Relaxed point defects in BeZnP4 (P41)

Each is one defect in a periodic cell, named by the atoms that it adds and removes. Nearby atoms may have rearranged, and its site needn't be the most stable one. Unless it was free, the lattice is the bulk crystal's, which may come from another functional.

One interstitial P atom (Be16P65Zn16, charge +3), loosely relaxed in r2SCAN:
97
Lattice="9.8654 0 0 0 9.8654 0 0 0 17.75" pbc="T T T"
P 0.445 4.116 0.265
P 0.777 0.807 0.927
Be 4.126 4.221 0.88
Be 4.112 9.178 0.904
Be 9.02 9.161 0.911
P 5.679 0.895 1.025
Be 8.219 3.641 0.993
P 5.621 5.847 0.978
P 1.016 6.066 1.068
P 0.005 2.62 1.989
P 2.385 0.003 2.126
P 7.323 0.02 2.145
P 4.815 2.599 2.171
P 2.476 4.937 2.19
P 7.174 4.957 2.204
P 4.854 7.558 2.157
P 9.753 7.567 2.22
P 6.416 8.338 3.447
Zn 3.117 1.737 3.53
P 6.305 3.423 3.513
P 1.43 3.454 3.463
P 1.483 8.358 3.463
Zn 7.946 1.733 3.609
Zn 8.079 6.649 3.571
Zn 3.214 6.727 3.598
P 4.021 0.754 5.431
P 9.016 0.777 5.426
Be 0.653 4.119 5.41
Be 5.584 4.105 5.437
Be 0.7 9.038 5.384
Be 5.613 9.038 5.363
P 4.039 5.684 5.477
P 8.956 5.675 5.461
P 4.881 2.378 6.593
P 9.836 2.405 6.599
P 2.325 4.865 6.616
P 7.251 4.868 6.632
P 4.899 7.338 6.595
P 9.833 7.324 6.57
P 2.333 9.796 6.615
P 7.275 9.819 6.565
P 1.51 1.489 7.879
P 6.442 1.483 7.856
P 1.5 6.426 7.874
P 6.445 6.444 7.884
Zn 3.173 3.166 7.989
Zn 8.102 3.167 7.991
Zn 3.174 8.099 7.988
Zn 8.12 8.115 7.953
Be 0.853 0.684 9.789
Be 5.787 0.678 9.775
Be 0.846 5.614 9.781
Be 5.793 5.63 9.795
P 9.145 8.972 9.85
P 4.218 4.042 9.865
P 9.141 4.032 9.873
P 4.209 8.964 9.876
P 0.093 2.319 11.027
P 5.04 2.329 11.02
P 2.578 4.91 10.996
P 7.511 4.909 11.012
P 0.093 7.256 11.012
P 5.031 7.262 11.044
P 2.575 9.84 11.008
P 7.504 9.832 10.98
P 3.489 1.513 12.292
P 8.399 1.493 12.282
Zn 1.813 3.166 12.344
P 3.477 6.438 12.304
P 8.417 6.449 12.299
Zn 6.746 3.17 12.37
Zn 1.801 8.092 12.352
Zn 6.749 8.113 12.369
Be 9.21 0.768 14.146
Be 4.3 0.846 14.188
Be 4.29 5.78 14.21
Be 9.23 5.777 14.197
P 0.945 4.179 14.271
P 5.892 4.195 14.286
P 0.942 9.089 14.272
P 5.887 9.132 14.282
P 0.116 2.47 15.321
P 2.656 0.062 15.411
P 5.018 2.564 15.427
P 0.081 7.473 15.444
P 5.035 7.495 15.425
P 7.611 0.045 15.456
P 2.651 4.988 15.466
P 7.585 5.048 15.454
P 8.404 3.38 16.578
P 3.476 3.424 16.726
Zn 1.876 6.772 16.747
P 3.509 8.421 16.713
Zn 6.628 1.645 16.819
Zn 1.825 1.732 16.786
P 8.402 8.36 16.752
Zn 6.712 6.712 16.862

One interstitial P atom (Be16P65Zn16, charge -1), loosely relaxed in r2SCAN:
97
Lattice="9.8654 0 0 0 9.8654 0 0 0 17.75" pbc="T T T"
Be 3.797 8.874 0.818
Be 4.097 4.266 0.92
Be 9.035 4.25 0.936
Be 9.031 9.181 0.919
P 0.724 0.88 1.009
P 0.724 5.818 1.016
P 5.68 5.826 1.007
P 6.073 1.381 1.067
P 2.382 4.969 2.142
P 4.82 7.518 2.139
P 2.349 9.823 2.139
P 7.365 0.043 2.184
P 9.788 2.603 2.172
P 7.328 4.992 2.161
P 9.769 7.543 2.167
P 4.932 2.735 2.264
Zn 3.201 1.702 3.448
P 1.498 3.406 3.433
P 6.352 8.396 3.412
Zn 3.126 6.703 3.535
Zn 8.058 6.738 3.518
P 1.413 8.347 3.493
Zn 8.1 1.795 3.575
P 6.472 3.54 3.573
P 4.02 0.764 5.432
Be 0.679 4.108 5.352
Be 5.623 4.165 5.436
P 4.02 5.708 5.45
P 8.936 5.71 5.44
Be 0.655 9.03 5.397
Be 5.598 9.051 5.358
P 8.962 0.761 5.463
P 4.883 2.403 6.576
P 9.82 2.402 6.593
P 2.309 4.88 6.609
P 4.881 7.344 6.589
P 9.8 7.329 6.605
P 2.312 9.809 6.608
P 7.24 9.811 6.606
P 7.25 4.902 6.656
P 1.497 1.498 7.885
P 6.416 1.497 7.881
P 1.487 6.431 7.886
P 6.419 6.462 7.906
Zn 3.163 3.176 7.965
Zn 8.094 3.171 7.976
Zn 3.159 8.114 7.977
Zn 8.087 8.13 7.984
Be 0.823 0.689 9.793
Be 5.751 0.692 9.794
Be 0.817 5.622 9.785
Be 5.75 5.634 9.798
P 4.184 4.04 9.865
P 9.109 4.041 9.868
P 4.173 8.974 9.881
P 9.102 8.983 9.88
P 0.052 2.319 11.024
P 4.996 2.325 11.04
P 2.541 4.905 10.99
P 7.468 4.912 10.995
P 0.049 7.259 11.023
P 2.54 9.842 11.026
P 7.463 9.844 11.025
P 4.99 7.265 11.05
P 3.454 1.506 12.334
P 8.369 1.52 12.316
Zn 1.774 3.161 12.349
P 3.427 6.442 12.304
P 8.354 6.457 12.291
Zn 6.697 3.195 12.392
Zn 1.745 8.106 12.392
Zn 6.669 8.137 12.441
Be 9.167 0.831 14.228
P 0.911 4.164 14.232
Be 4.244 5.762 14.198
Be 9.161 5.755 14.167
Be 4.228 0.831 14.305
P 5.816 4.213 14.273
P 0.848 9.1 14.289
P 5.787 9.121 14.368
P 0.071 2.553 15.409
P 2.612 4.962 15.406
P 7.532 5.053 15.413
P 4.912 7.439 15.449
P 9.798 7.466 15.39
P 7.53 0.081 15.484
P 5.021 2.535 15.484
P 2.568 9.855 15.478
Zn 6.89 1.915 16.723
P 3.424 3.435 16.745
P 8.48 3.565 16.676
Zn 1.579 6.532 16.731
P 3.218 8.142 16.657
Zn 6.653 6.704 16.834
P 8.328 8.379 16.75
Zn 1.79 1.727 16.865
P 4.455 0.723 17.673

One interstitial P atom (Be16P65Zn16, charge +2, atomic moments summing to 0.6 μB), loosely relaxed in r2SCAN:
97
Lattice="9.8654 0 0 0 9.8654 0 0 0 17.75" pbc="T T T"
P 0.51 4.207 0.343
Be 8.353 3.965 0.745
Be 4.142 4.227 0.901
Be 4.117 9.183 0.916
Be 9.051 9.155 0.91
P 0.783 0.848 0.965
P 5.69 0.871 1.009
P 5.625 5.872 0.982
P 1.184 6.048 1.177
P 0.075 2.707 2.022
P 2.409 0.034 2.134
P 7.364 0.043 2.129
P 4.876 2.599 2.151
P 7.209 4.99 2.161
P 4.882 7.586 2.175
P 9.83 7.558 2.228
P 2.637 4.97 2.341
P 6.463 8.366 3.443
Zn 3.188 1.747 3.53
Zn 8.07 1.801 3.518
P 6.374 3.442 3.472
P 1.531 3.468 3.505
Zn 8.113 6.657 3.54
P 1.523 8.398 3.487
Zn 3.272 6.798 3.668
P 4.057 0.752 5.437
P 9.031 0.806 5.406
Be 0.705 4.13 5.414
Be 5.632 4.115 5.411
P 8.987 5.685 5.448
Be 5.652 9.044 5.366
Be 0.718 9.07 5.385
P 4.091 5.711 5.515
P 4.911 2.389 6.583
P 9.861 2.417 6.598
P 2.363 4.884 6.632
P 7.286 4.879 6.63
P 9.863 7.334 6.56
P 4.95 7.352 6.631
P 2.355 9.808 6.618
P 7.305 9.837 6.558
P 1.526 1.494 7.886
P 6.459 1.487 7.859
P 1.512 6.435 7.885
P 6.495 6.45 7.906
Zn 8.156 8.137 7.935
Zn 3.198 3.164 7.981
Zn 8.122 3.166 7.983
Zn 3.188 8.103 7.983
Be 0.843 0.68 9.789
Be 5.779 0.668 9.767
Be 0.835 5.607 9.783
Be 5.791 5.614 9.793
P 4.207 4.032 9.873
P 9.13 4.022 9.881
P 4.195 8.961 9.879
P 9.139 8.966 9.857
P 0.077 2.306 11.039
P 5.012 2.305 11.015
P 2.553 4.889 11
P 7.495 4.89 11.018
P 0.075 7.243 11.019
P 4.999 7.239 11.028
P 2.551 9.826 11.005
P 7.488 9.818 10.978
P 3.453 1.499 12.288
P 8.378 1.477 12.291
P 3.44 6.431 12.294
P 8.393 6.435 12.304
Zn 6.716 8.087 12.345
Zn 1.779 3.163 12.383
Zn 6.713 3.151 12.368
Zn 1.774 8.089 12.366
Be 9.18 0.747 14.169
Be 4.235 0.805 14.176
P 5.772 4.176 14.235
Be 9.176 5.741 14.217
Be 4.205 5.753 14.203
P 0.875 4.15 14.304
P 0.902 9.05 14.292
P 5.83 9.075 14.251
P 2.607 0.048 15.424
P 0.012 2.461 15.375
P 4.905 2.543 15.38
P 7.482 4.965 15.405
P 4.974 7.457 15.411
P 7.552 9.842 15.424
P 2.583 4.975 15.48
P 0.051 7.428 15.477
P 8.139 3.228 16.494
Zn 6.507 1.567 16.733
P 3.424 3.417 16.738
P 3.486 8.414 16.719
Zn 1.76 1.732 16.792
Zn 6.673 6.665 16.814
Zn 1.859 6.756 16.794
P 8.362 8.327 16.756

Be in place of one P atom (Be17P63Zn16, charge +1), loosely relaxed in r2SCAN:
96
Lattice="9.8654 0 0 0 9.8654 0 0 0 17.75" pbc="T T T"
Be 3.918 4.612 0.658
P 5.594 0.724 0.841
Be 8.995 4.227 0.918
Be 4.049 9.082 0.873
Be 9.05 9.187 0.9
P 0.739 0.904 0.984
P 0.702 5.836 0.98
P 5.665 5.871 0.986
P 2.381 0.017 2.103
P 7.288 0.024 2.066
P 7.233 4.892 2.148
P 2.361 5.021 2.119
P 9.796 2.608 2.165
P 4.842 7.54 2.186
P 9.769 7.547 2.153
Be 5.883 1.88 2.434
P 1.508 3.449 3.407
P 1.465 8.354 3.435
P 6.42 8.36 3.425
Zn 8.073 6.651 3.505
Zn 3.037 1.678 3.604
Zn 8.103 1.818 3.57
P 6.377 3.47 3.583
Zn 3.155 6.698 3.564
Be 0.682 9.035 5.346
P 8.964 0.743 5.429
P 4.106 0.774 5.443
Be 0.703 4.111 5.361
P 8.962 5.68 5.432
Be 5.655 9.027 5.366
Be 5.632 4.133 5.46
P 4.04 5.688 5.459
P 4.913 2.407 6.62
P 9.834 2.388 6.556
P 2.33 4.872 6.621
P 4.909 7.332 6.584
P 9.827 7.327 6.562
P 2.343 9.812 6.563
P 7.271 9.8 6.615
P 7.272 4.887 6.65
P 1.505 1.481 7.849
P 6.457 1.488 7.893
P 1.497 6.437 7.874
P 6.448 6.447 7.9
Zn 3.164 3.168 7.989
Zn 8.134 3.168 7.975
Zn 3.177 8.109 7.956
Zn 8.127 8.107 7.98
Be 0.839 0.683 9.781
Be 5.77 0.684 9.797
Be 0.834 5.628 9.79
Be 5.763 5.623 9.794
P 4.185 4.036 9.881
P 9.13 4.039 9.875
P 4.185 8.972 9.866
P 9.127 8.97 9.879
P 0.078 2.32 11.029
P 5.005 2.321 11.041
P 2.548 4.909 11.014
P 7.484 4.902 11.004
P 0.072 7.255 11.042
P 5.001 7.258 11.033
P 2.55 9.839 11.005
P 7.486 9.837 11.013
P 3.448 1.506 12.311
P 8.387 1.513 12.304
P 3.447 6.448 12.309
P 8.376 6.44 12.306
Zn 1.773 3.173 12.385
Zn 6.71 3.179 12.386
Zn 1.773 8.114 12.388
Zn 6.703 8.111 12.388
Be 4.234 0.822 14.226
Be 9.174 0.83 14.215
Be 4.241 5.764 14.215
Be 9.158 5.762 14.221
P 0.872 4.175 14.285
P 5.827 4.188 14.293
P 0.89 9.118 14.292
P 5.82 9.109 14.299
P 7.537 0.065 15.45
P 0.019 2.545 15.437
P 4.97 2.547 15.421
P 2.585 4.985 15.444
P 0.014 7.483 15.423
P 4.963 7.467 15.437
P 2.595 0.052 15.473
P 7.528 4.997 15.477
P 3.415 3.425 16.708
P 8.349 3.439 16.748
P 3.39 8.329 16.718
P 8.358 8.389 16.739
Zn 1.731 1.752 16.814
Zn 6.679 1.763 16.799
Zn 1.712 6.671 16.797
Zn 6.696 6.712 16.821

Zn in place of one P atom (Be16P63Zn17, charge +1), relaxed in r2SCAN:
96
Lattice="9.8654 0 0 0 9.8654 0 0 0 17.75" pbc="T T T"
Be 3.92 4.607 0.678
P 5.651 0.651 0.791
Be 9.003 4.238 0.915
Be 4.049 9.075 0.874
Be 9.043 9.18 0.901
P 0.733 0.907 0.99
P 0.711 5.841 0.988
P 5.672 5.872 1.008
P 2.383 0.036 2.112
P 7.303 0.017 2.065
P 2.36 5.024 2.136
P 9.781 2.616 2.161
P 7.268 4.932 2.158
P 4.837 7.542 2.196
P 9.784 7.555 2.157
Zn 5.311 2.253 2.287
P 1.472 3.468 3.42
P 1.472 8.367 3.442
P 6.417 8.375 3.427
Zn 8.06 1.784 3.524
Zn 8.085 6.696 3.517
Zn 2.983 1.698 3.639
Zn 3.153 6.706 3.576
P 6.479 3.542 3.668
P 8.955 0.764 5.419
Be 0.682 4.133 5.375
P 8.948 5.707 5.447
Be 5.646 9.05 5.365
Be 0.674 9.056 5.35
P 4.091 0.796 5.451
Be 5.626 4.19 5.494
P 4.033 5.717 5.48
P 4.906 2.433 6.62
P 9.817 2.405 6.56
P 2.317 4.897 6.628
P 4.898 7.366 6.6
P 9.819 7.352 6.575
P 2.332 9.837 6.573
P 7.264 9.825 6.61
P 7.266 4.925 6.685
P 1.493 1.506 7.857
P 6.447 1.509 7.892
P 1.491 6.462 7.884
P 6.438 6.488 7.923
Zn 3.156 3.193 7.991
Zn 8.122 3.187 7.986
Zn 3.166 8.141 7.972
Zn 8.12 8.146 7.985
Be 0.833 0.701 9.788
Be 5.766 0.702 9.799
Be 0.829 5.645 9.797
Be 5.754 5.641 9.805
P 4.181 4.049 9.887
P 9.127 4.054 9.882
P 4.183 8.989 9.879
P 9.124 8.987 9.887
P 0.071 2.335 11.036
P 5.004 2.336 11.049
P 2.543 4.922 11.018
P 7.48 4.92 11.008
P 0.069 7.271 11.049
P 4.992 7.27 11.044
P 2.545 9.857 11.011
P 7.482 9.853 11.017
P 3.445 1.522 12.318
P 8.383 1.525 12.313
P 3.441 6.456 12.319
P 8.371 6.457 12.311
Zn 1.769 3.188 12.389
Zn 6.712 3.196 12.39
Zn 1.774 8.129 12.391
Zn 6.698 8.126 12.39
Be 4.232 0.831 14.231
Be 9.179 0.832 14.215
Be 4.239 5.77 14.225
Be 9.156 5.767 14.222
P 0.874 4.179 14.294
P 5.822 4.195 14.296
P 0.892 9.121 14.297
P 5.814 9.113 14.304
P 7.545 0.059 15.439
P 0.02 2.548 15.443
P 4.973 2.551 15.427
P 0.014 7.483 15.422
P 4.962 7.471 15.446
P 2.593 0.06 15.478
P 2.586 4.989 15.455
P 7.525 5 15.478
P 3.418 3.427 16.718
P 8.346 3.443 16.749
P 3.383 8.331 16.719
P 8.36 8.387 16.738
Zn 1.73 1.759 16.825
Zn 6.693 1.755 16.784
Zn 1.708 6.677 16.801
Zn 6.693 6.709 16.829

Zn in place of one P atom (Be16P63Zn17, charge -1), relaxed in r2SCAN:
96
Lattice="9.8654 0 0 0 9.8654 0 0 0 17.75" pbc="T T T"
Be 8.986 4.242 0.935
Be 3.955 4.38 0.859
Be 4.146 9.126 0.88
Be 9.045 9.166 0.922
P 5.694 0.759 0.976
P 0.754 0.9 0.987
P 0.698 5.841 1.005
P 5.626 5.789 1.013
Zn 4.987 2.702 1.991
P 2.408 0.034 2.107
P 2.363 4.98 2.12
P 7.364 9.846 2.118
P 9.769 2.597 2.154
P 7.275 4.897 2.211
P 4.864 7.516 2.162
P 9.775 7.549 2.165
P 1.429 3.478 3.418
P 6.436 8.344 3.427
P 1.483 8.363 3.43
Zn 8.089 1.726 3.516
Zn 3.043 1.794 3.518
Zn 3.161 6.686 3.52
Zn 8.082 6.667 3.517
P 6.504 3.414 3.627
Be 0.699 9.048 5.347
Be 5.648 9.057 5.333
P 4.084 0.824 5.394
P 8.988 0.754 5.429
Be 0.673 4.133 5.367
Be 5.674 4.153 5.425
P 4.054 5.702 5.444
P 8.958 5.706 5.459
P 4.913 2.432 6.599
P 9.827 2.401 6.569
P 2.33 4.894 6.606
P 4.909 7.354 6.574
P 9.83 7.351 6.584
P 2.355 9.849 6.553
P 7.27 9.822 6.596
P 7.267 4.913 6.67
P 1.511 1.506 7.858
P 6.444 1.498 7.882
P 1.511 6.457 7.879
P 6.443 6.479 7.911
Zn 3.182 8.147 7.934
Zn 3.171 3.192 7.97
Zn 8.117 3.177 7.974
Zn 8.117 8.146 7.976
Be 0.84 0.702 9.78
Be 5.765 0.702 9.792
Be 0.834 5.644 9.789
Be 5.758 5.646 9.797
P 4.183 4.052 9.879
P 9.121 4.05 9.876
P 4.18 8.987 9.866
P 9.123 8.99 9.884
P 0.074 2.332 11.033
P 5.001 2.336 11.045
P 2.547 4.923 11.017
P 7.479 4.921 11.009
P 0.065 7.269 11.047
P 4.993 7.274 11.039
P 2.549 9.855 11.012
P 7.482 9.858 11.016
P 3.449 1.52 12.325
P 8.385 1.528 12.317
P 3.444 6.461 12.32
P 8.368 6.459 12.316
Zn 1.767 3.191 12.394
Zn 6.703 3.2 12.403
Zn 1.768 8.132 12.4
Zn 6.693 8.137 12.398
Be 9.171 0.836 14.236
Be 4.226 5.771 14.234
Be 9.143 5.768 14.234
Be 4.232 0.842 14.257
P 0.853 4.189 14.281
P 5.81 4.186 14.314
P 0.885 9.121 14.309
P 5.813 9.117 14.317
P 2.565 4.999 15.437
P 0.006 7.482 15.437
P 2.592 0.061 15.49
P 7.533 0.072 15.465
P 0.013 2.553 15.451
P 4.944 2.561 15.471
P 7.514 5.005 15.49
P 4.953 7.471 15.455
P 3.393 8.345 16.747
Zn 1.747 1.782 16.836
P 8.328 3.439 16.755
P 3.395 3.478 16.756
Zn 1.71 6.671 16.832
P 8.348 8.383 16.751
Zn 6.646 1.729 16.862
Zn 6.664 6.697 16.88

P in place of one Be atom (Be15P65Zn16, charge +1), relaxed in r2SCAN:
96
Lattice="9.8654 0 0 0 9.8654 0 0 0 17.75" pbc="T T T"
P 3.823 4.994 0.527
Be 9.021 4.219 0.908
Be 4.116 9.185 0.894
Be 9.036 9.154 0.909
P 0.746 0.869 1.006
P 5.71 0.866 1.009
P 0.675 5.83 0.98
P 5.83 5.893 1.041
P 2.393 0.01 2.129
P 4.87 2.544 2.15
P 7.343 9.844 2.14
P 9.792 2.587 2.151
P 7.35 4.885 2.177
P 2.304 5.014 2.176
P 9.775 7.534 2.173
P 4.866 7.559 2.169
P 6.373 3.349 3.447
P 1.492 3.372 3.419
P 1.485 8.346 3.435
Zn 3.204 1.713 3.516
Zn 8.093 1.716 3.52
Zn 8.092 6.659 3.542
P 6.427 8.34 3.459
Zn 3.184 6.709 3.559
P 4.038 0.733 5.442
P 8.974 0.732 5.43
Be 0.698 4.088 5.36
Be 5.617 4.074 5.362
P 4.043 5.665 5.44
P 8.976 5.659 5.437
Be 0.691 9.018 5.364
Be 5.622 9.022 5.373
P 4.896 2.371 6.583
P 9.835 2.371 6.566
P 7.259 4.848 6.594
P 2.33 4.85 6.601
P 4.898 7.307 6.581
P 9.831 7.303 6.572
P 2.328 9.783 6.603
P 7.267 9.787 6.602
P 1.505 1.474 7.87
P 6.443 1.476 7.873
P 1.505 6.406 7.871
P 6.443 6.404 7.868
Zn 3.175 3.154 7.969
Zn 8.111 3.158 7.958
Zn 3.173 8.088 7.969
Zn 8.112 8.089 7.964
Be 0.832 0.676 9.782
Be 5.77 0.68 9.785
Be 0.832 5.609 9.784
Be 5.769 5.61 9.781
P 4.19 4.028 9.867
P 9.117 4.027 9.864
P 4.189 8.965 9.866
P 9.12 8.957 9.87
P 0.068 2.311 11.021
P 5.01 2.318 11.033
P 2.553 4.9 11.002
P 7.483 4.897 11.008
P 0.075 7.248 11.034
P 5.012 7.254 11.025
P 2.555 9.833 11.01
P 7.485 9.831 11.008
P 3.457 1.509 12.309
P 8.387 1.503 12.307
P 3.454 6.444 12.293
P 8.379 6.441 12.302
Zn 1.773 3.162 12.359
Zn 6.708 3.169 12.388
Zn 1.775 8.108 12.387
Zn 6.704 8.111 12.389
Be 4.244 0.844 14.235
Be 9.178 0.828 14.221
Be 4.247 5.787 14.201
Be 9.172 5.776 14.212
P 0.867 4.171 14.25
P 5.835 4.201 14.297
P 0.9 9.116 14.297
P 5.832 9.124 14.304
P 0.031 2.549 15.44
P 2.555 5.023 15.379
P 0.042 7.479 15.436
P 4.959 7.488 15.45
P 2.612 0.079 15.467
P 7.539 0.078 15.468
P 4.997 2.585 15.477
P 7.546 5.005 15.464
P 8.36 3.449 16.739
P 3.358 3.458 16.661
P 3.419 8.397 16.744
P 8.373 8.384 16.734
Zn 1.703 1.716 16.843
Zn 6.712 6.719 16.791
Zn 6.707 1.754 16.868
Zn 1.784 6.692 16.855

P in place of one Be atom (Be15P65Zn16, charge +3), relaxed in r2SCAN:
96
Lattice="9.8654 0 0 0 9.8654 0 0 0 17.75" pbc="T T T"
P 5.68 0.882 0.932
P 4.07 4.243 0.919
Be 9.05 4.227 0.866
P 0.747 5.826 0.947
Be 4.078 9.185 0.883
Be 9.022 9.16 0.894
P 0.722 0.875 1.001
P 5.736 5.895 1.013
P 2.373 0.023 2.128
P 7.292 0.033 2.124
P 9.781 2.608 2.136
P 7.329 4.92 2.108
P 9.797 7.523 2.15
P 4.875 2.559 2.21
P 2.323 5.01 2.235
P 4.829 7.57 2.173
P 1.462 3.385 3.438
P 1.473 8.356 3.437
P 6.403 8.357 3.442
Zn 8.092 1.746 3.525
P 6.404 3.467 3.471
Zn 8.092 6.68 3.525
Zn 3.109 1.706 3.568
Zn 3.178 6.747 3.615
P 4.052 0.744 5.44
P 8.962 0.751 5.426
Be 0.681 4.117 5.392
Be 5.602 4.12 5.405
P 8.958 5.678 5.429
Be 0.675 9.035 5.363
Be 5.622 9.025 5.384
P 4.038 5.686 5.464
P 4.899 2.39 6.579
P 9.831 2.387 6.565
P 2.325 4.867 6.614
P 7.261 4.866 6.61
P 4.901 7.325 6.596
P 9.824 7.323 6.562
P 2.327 9.794 6.59
P 7.266 9.795 6.602
P 1.503 1.482 7.86
P 6.439 1.486 7.868
P 1.491 6.426 7.867
P 6.442 6.422 7.882
Zn 3.171 3.161 7.975
Zn 8.111 3.164 7.975
Zn 3.168 8.101 7.978
Zn 8.116 8.097 7.971
Be 0.837 0.688 9.787
Be 5.766 0.682 9.782
Be 0.829 5.618 9.783
Be 5.766 5.615 9.79
P 4.189 4.034 9.865
P 9.122 4.033 9.873
P 4.186 8.971 9.872
P 9.128 8.969 9.866
P 0.074 2.325 11.036
P 5.007 2.321 11.022
P 2.549 4.904 10.996
P 7.486 4.906 11.012
P 0.076 7.257 11.028
P 5.005 7.256 11.028
P 2.552 9.842 11.011
P 7.487 9.835 10.998
P 3.454 1.519 12.299
P 8.382 1.504 12.3
P 3.447 6.44 12.292
P 8.389 6.446 12.303
Zn 1.781 3.179 12.374
Zn 6.71 3.162 12.361
Zn 1.777 8.106 12.374
Zn 6.71 8.107 12.366
Be 4.239 0.822 14.197
Be 9.181 0.828 14.201
Be 4.26 5.783 14.188
Be 9.191 5.781 14.21
P 0.918 4.186 14.297
P 5.841 4.202 14.272
P 0.897 9.113 14.285
P 5.841 9.131 14.28
P 0.031 2.555 15.422
P 5.016 2.568 15.425
P 7.55 4.999 15.444
P 0.046 7.481 15.443
P 4.963 7.499 15.411
P 2.609 0.061 15.451
P 7.545 0.064 15.459
P 2.629 5.027 15.454
P 3.371 3.354 16.637
P 8.369 3.454 16.724
Zn 6.686 6.706 16.74
P 3.44 8.385 16.73
P 8.358 8.374 16.739
Zn 1.657 1.666 16.812
Zn 6.734 1.772 16.806
Zn 1.777 6.726 16.814

P in place of one Be atom (Be15P65Zn16, charge -1), loosely relaxed in r2SCAN:
96
Lattice="9.8654 0 0 0 9.8654 0 0 0 17.75" pbc="T T T"
Be 9.025 4.211 0.945
Be 4.091 9.167 0.915
Be 9.044 9.175 0.927
P 0.745 0.882 1.046
P 5.664 0.87 1.022
P 0.7 5.773 1.031
P 5.898 5.957 0.971
P 4.787 2.579 2.103
P 2.341 4.802 2.075
P 7.31 9.841 2.135
P 9.741 2.569 2.206
P 7.313 4.861 2.179
P 4.849 7.515 2.16
P 9.759 7.525 2.156
P 2.378 9.856 2.173
P 6.313 3.337 3.428
Zn 3.127 6.534 3.425
P 1.471 8.288 3.436
P 6.399 8.331 3.449
Zn 8.03 1.707 3.526
Zn 3.129 1.767 3.522
P 1.389 3.4 3.509
Zn 8.079 6.652 3.516
Be 0.671 8.996 5.35
P 4.009 0.736 5.429
P 8.939 0.721 5.439
Be 0.631 4.059 5.408
Be 5.583 4.064 5.35
P 3.998 5.645 5.416
P 8.938 5.656 5.444
Be 5.592 9.017 5.358
P 4.868 2.362 6.583
P 9.788 2.351 6.605
P 2.292 4.841 6.61
P 7.223 4.839 6.599
P 4.86 7.29 6.551
P 9.802 7.297 6.583
P 2.301 9.78 6.596
P 7.231 9.774 6.613
P 1.487 1.465 7.877
P 6.417 1.477 7.878
P 1.49 6.41 7.877
P 6.404 6.404 7.859
Zn 3.156 3.153 7.972
Zn 8.081 3.156 7.976
Zn 3.161 8.092 7.95
Zn 8.086 8.082 7.973
Be 0.827 0.683 9.783
Be 5.764 0.698 9.792
Be 0.832 5.628 9.795
Be 5.753 5.627 9.778
P 4.189 8.979 9.849
P 4.176 4.041 9.871
P 9.116 4.045 9.863
P 9.111 8.969 9.872
P 0.073 2.33 11.02
P 5.006 2.339 11.041
P 2.553 4.923 11.022
P 7.483 4.924 10.995
P 0.07 7.267 11.047
P 5.014 7.276 11.02
P 2.559 9.848 10.995
P 7.488 9.858 11.013
P 3.451 1.521 12.308
P 8.39 1.535 12.311
P 3.467 6.474 12.306
P 8.373 6.457 12.313
Zn 1.768 3.184 12.384
Zn 6.709 3.21 12.393
Zn 1.781 8.141 12.391
Zn 6.702 8.142 12.398
Be 4.273 0.874 14.23
Be 9.198 0.871 14.228
Be 4.28 5.823 14.235
Be 9.189 5.791 14.225
P 0.858 4.179 14.277
P 5.87 4.251 14.3
P 0.937 9.175 14.295
P 5.843 9.166 14.299
P 7.55 0.13 15.444
P 5.014 2.605 15.421
P 2.592 5.033 15.352
P 0.073 7.527 15.411
P 2.647 0.134 15.489
P 0.044 2.557 15.481
P 7.578 5.034 15.488
P 5.006 7.492 15.491
P 3.459 3.52 16.672
P 3.415 8.413 16.741
P 8.441 8.463 16.702
P 8.355 3.455 16.764
Zn 6.833 6.807 16.795
Zn 1.762 1.78 16.912
Zn 6.673 1.77 16.873
Zn 1.751 6.681 16.882
P 4.059 5.397 17.6
